Relaxed structures: I4/mmm Ba4Sb2O(001) on I-4 Cu2ZnSnS4(001)

2 cells of Ba4Sb2O(001) on 2 of Cu2ZnSnS4(001), with [110] along [110]; the film is strained by +2.8% and +2.8% in the plane and −1.5% along its normal. The learned potential PET-MAD placed the film on the substrate, for up to three pairs of terminations. DFT then relaxed up to 6 Å on each side of the interface, with the rest of the substrate held and the rest of the film rigid, and the same atoms of each slab alone.

The interface (24 Ba, 20 Cu, 6 O, 40 S, 12 Sb, 10 Sn and 10 Zn atoms), relaxed in r2SCAN+rVV10:
122
Lattice="5.3958 5.3958 0 -5.3958 5.3958 0 0 0 67.2" pbc="T T F"
Sn -2.011 4.812 7.557
Cu -0.123 2.827 8.476
S 1.45 4.235 8.675
S 3.944 6.588 8.676
S -4.053 4.078 8.776
S -1.204 6.821 8.758
Zn 2.673 2.724 9.847
Cu 0.039 0.102 9.947
Zn 2.616 7.963 9.931
Cu -0.026 5.345 10.009
S 4.023 4.155 11.292
S -3.949 6.685 11.347
S -1.45 4.073 11.362
S 1.371 6.588 11.381
Sn 0.007 2.693 12.689
Cu -2.689 5.389 12.731
Cu 2.738 5.356 12.724
Sn -0.009 8.102 12.672
S -3.968 4.091 14.123
S 1.427 4.091 14.123
S -1.427 6.701 14.123
S 3.968 6.701 14.123
Zn 0 0 15.422
Cu -2.698 2.698 15.422
Cu 2.698 2.698 15.422
Zn 0 5.396 15.422
S 1.305 1.427 16.722
S -1.305 3.968 16.722
S 1.305 6.823 16.722
S -1.305 9.364 16.722
Cu 0 2.698 18.115
Sn -2.698 5.396 18.115
Sn 2.698 5.396 18.115
Cu 0 8.094 18.115
S -1.27 1.393 19.507
S 1.27 4.003 19.507
S -1.27 6.789 19.507
S 1.27 9.399 19.507
Cu 0 0 20.807
Zn -2.698 2.698 20.807
Zn 2.698 2.698 20.807
Cu 0 5.396 20.807
S -1.393 4.125 22.107
S 4.003 4.125 22.107
S -4.003 6.666 22.107
S 1.393 6.666 22.107
Sn 0 2.698 23.499
Cu -2.698 5.396 23.499
Cu 2.698 5.396 23.499
Sn 0 8.094 23.499
S -3.968 4.091 24.892
S 1.427 4.091 24.892
S -1.427 6.701 24.892
S 3.968 6.701 24.892
Zn 0 0 26.191
Cu -2.698 2.698 26.191
Cu 2.698 2.698 26.191
Zn 0 5.396 26.191
S 1.305 1.427 27.491
S -1.305 3.968 27.491
S 1.305 6.823 27.491
S -1.305 9.364 27.491
Cu 0.019 2.714 28.865
Sn -2.673 5.427 28.886
Sn 2.675 5.365 28.89
Cu -0.034 8.06 28.882
S -1.296 1.431 30.221
S 1.156 9.501 30.225
S 1.284 3.949 30.304
S -1.201 6.73 30.335
Zn 2.575 8.184 31.408
Zn -2.67 8.034 31.609
Cu -0.021 0.095 31.696
Cu -0.003 5.291 31.722
S -1.395 3.876 32.947
S 1.453 6.706 32.89
S -3.925 6.665 33.032
S -1.324 9.375 32.982
Sn 3.922 6.539 33.593
Cu -2.052 5.796 34.004
Ba 1.252 3.939 34.778
Ba 1.07 9.055 34.935
Sb -1.24 6.521 36.262
Sb 4.06 6.484 36.339
Ba -1.349 3.812 38.675
Ba -4.004 6.48 38.663
Ba 1.322 6.471 38.702
Ba -1.359 9.138 38.699
O 1.341 9.177 39.039
O 1.345 3.77 39.069
Sb -1.349 6.475 41.063
Sb 4.047 6.475 41.063
Ba 1.348 3.778 41.651
Ba 1.348 9.174 41.651
Ba -1.35 6.475 44.547
Ba 4.046 6.475 44.547
Sb 1.349 3.776 45.135
Sb 1.349 9.172 45.135
Ba -1.349 3.778 47.588
Ba -4.048 6.474 47.59
O -1.35 6.475 47.589
Ba 1.348 6.474 47.59
O 4.046 6.475 47.589
Ba -1.349 9.174 47.588
Sb 1.349 3.777 50.043
Sb 1.349 9.173 50.043
Ba -1.35 6.476 50.631
Ba 4.046 6.476 50.631
Ba 1.348 3.777 53.527
Ba 1.348 9.173 53.527
Sb -1.349 6.474 54.115
Sb 4.047 6.474 54.115
Ba -1.351 3.779 56.69
Ba -4.051 6.477 56.688
Ba 1.345 6.477 56.688
Ba -1.351 9.175 56.69
O 1.349 3.781 56.991
O 1.349 9.177 56.991
Sb -1.351 6.476 59.046
Sb 4.045 6.476 59.046
Ba 1.348 3.779 59.59
Ba 1.348 9.175 59.59

The strained slab of I4/mmm Ba4Sb2O(001) alone (24 Ba, 6 O and 12 Sb atoms), relaxed in r2SCAN+rVV10:
42
Lattice="5.3958 5.3958 0 -5.3958 5.3958 0 0 0 38.4" pbc="T T F"
Ba 1.321 3.75 7.238
Ba 1.324 9.149 7.238
Sb -1.377 6.449 7.714
Sb 4.02 6.45 7.714
O 1.322 3.752 9.827
O 1.322 9.149 9.827
Ba -1.375 3.752 10.104
Ba -4.074 6.449 10.105
Ba 1.321 6.45 10.102
Ba -1.377 9.148 10.101
Sb -1.375 6.448 12.681
Sb 4.021 6.448 12.681
Ba 1.322 3.751 13.269
Ba 1.321 9.147 13.269
Ba -1.376 6.449 16.165
Ba 4.02 6.449 16.165
Sb 1.323 3.75 16.753
Sb 1.323 9.145 16.753
Ba -1.375 3.751 19.206
Ba -4.074 6.447 19.208
O -1.376 6.449 19.207
Ba 1.321 6.447 19.208
O 4.02 6.449 19.207
Ba -1.375 9.147 19.206
Sb 1.323 3.75 21.661
Sb 1.323 9.146 21.661
Ba -1.376 6.449 22.249
Ba 4.019 6.449 22.249
Ba 1.322 3.751 25.145
Ba 1.322 9.146 25.145
Sb -1.375 6.447 25.733
Sb 4.02 6.447 25.733
Ba -1.378 3.753 28.309
Ba -4.077 6.451 28.306
Ba 1.318 6.45 28.306
Ba -1.378 9.149 28.309
O 1.322 3.754 28.609
O 1.322 9.15 28.609
Sb -1.377 6.45 30.664
Sb 4.019 6.449 30.664
Ba 1.322 3.752 31.208
Ba 1.322 9.148 31.208

The interface (24 Ba, 20 Cu, 6 O, 40 S, 12 Sb, 10 Sn and 10 Zn atoms), relaxed in r2SCAN+rVV10:
122
Lattice="5.3958 5.3958 0 -5.3958 5.3958 0 0 0 64.8" pbc="T T F"
Cu 2.668 2.717 6.532
Zn 0.033 10.752 6.705
S -1.291 3.991 7.092
S 1.276 6.786 7.088
S 1.306 1.464 7.488
S -1.312 9.31 7.483
Cu -0.228 2.874 8.705
Sn -2.445 5.202 8.68
Sn 2.458 5.595 8.67
Cu 0.237 7.917 8.702
S -1.304 1.371 10.076
S 1.247 4.002 10.073
S -1.238 6.794 10.079
S 1.303 9.428 10.072
Zn -2.701 2.701 11.382
Zn 2.698 2.699 11.353
Cu 0.001 5.392 11.396
Cu 5.391 5.397 11.365
S -1.393 4.125 12.672
S 4.003 4.125 12.672
S -4.003 6.666 12.672
S 1.393 6.666 12.672
Sn 0 2.698 14.065
Cu -2.698 5.396 14.065
Cu 2.698 5.396 14.065
Sn 0 8.094 14.065
S -3.968 4.091 15.457
S 1.427 4.091 15.457
S -1.427 6.701 15.457
S 3.968 6.701 15.457
Zn 0 0 16.757
Cu -2.698 2.698 16.757
Cu 2.698 2.698 16.757
Zn 0 5.396 16.757
S 1.305 1.427 18.057
S -1.305 3.968 18.057
S 1.305 6.823 18.057
S -1.305 9.364 18.057
Cu 0 2.698 19.449
Sn -2.698 5.396 19.449
Sn 2.698 5.396 19.449
Cu 0 8.094 19.449
S -1.27 1.393 20.842
S 1.27 4.003 20.842
S -1.27 6.789 20.842
S 1.27 9.399 20.842
Cu 0 0 22.142
Zn -2.698 2.698 22.142
Zn 2.698 2.698 22.142
Cu 0 5.396 22.142
S -1.393 4.125 23.442
S 4.003 4.125 23.442
S -4.003 6.666 23.442
S 1.393 6.666 23.442
Sn 0 2.698 24.834
Cu -2.698 5.396 24.834
Cu 2.698 5.396 24.834
Sn 0 8.094 24.834
S -3.968 4.091 26.226
S 1.427 4.091 26.226
S -1.427 6.701 26.226
S 3.968 6.701 26.226
Cu 2.691 2.694 27.534
Zn 0.018 5.403 27.528
Zn 5.388 5.402 27.532
Cu 2.675 8.069 27.529
S 1.219 1.51 28.839
S -1.286 3.934 28.79
S -1.273 9.325 28.828
S 1.311 6.814 28.868
Sn -2.672 5.457 30.082
Sn 2.693 5.321 30.218
Cu 0.016 8.081 30.296
Cu -0.078 2.758 30.387
S -4.102 4.116 31.57
S -1.391 6.841 31.617
S 1.339 3.998 31.728
S 4.083 6.679 31.698
Zn -2.212 3.239 32.496
Cu -0.498 5.005 32.517
Ba -3.833 6.667 33.587
Ba 1.792 6.193 34.414
Sb -1.098 3.765 34.789
Sb -1.082 9.054 34.939
O 1.661 6.34 37.083
Ba 1.593 9.114 37.231
Ba 1.667 3.622 37.349
Ba 4.388 6.336 37.313
Ba -1.102 6.415 37.264
O -3.767 6.372 37.641
Sb -1.065 3.671 39.727
Sb -1.065 9.066 39.727
Ba -3.764 6.369 40.315
Ba 1.632 6.369 40.315
Ba -1.065 3.671 43.212
Ba -1.066 9.067 43.212
Sb -3.763 6.368 43.799
Sb 1.633 6.368 43.799
O -1.066 3.671 46.253
Ba 1.632 3.67 46.254
Ba -1.065 6.369 46.252
Ba 4.331 6.369 46.252
O -1.066 9.067 46.253
Ba 1.632 9.065 46.254
Sb -3.763 6.368 48.708
Sb 1.633 6.368 48.708
Ba -1.066 3.671 49.295
Ba -1.066 9.067 49.295
Ba -3.763 6.369 52.192
Ba 1.632 6.369 52.192
Sb -1.065 3.67 52.78
Sb -1.065 9.066 52.78
Ba 1.629 3.673 55.352
Ba -1.067 6.371 55.355
Ba 4.329 6.371 55.355
Ba 1.629 9.069 55.352
O -3.763 6.372 55.655
O 1.633 6.372 55.655
Sb -1.067 3.672 57.71
Sb -1.067 9.068 57.71
Ba -3.763 6.37 58.254
Ba 1.632 6.37 58.254
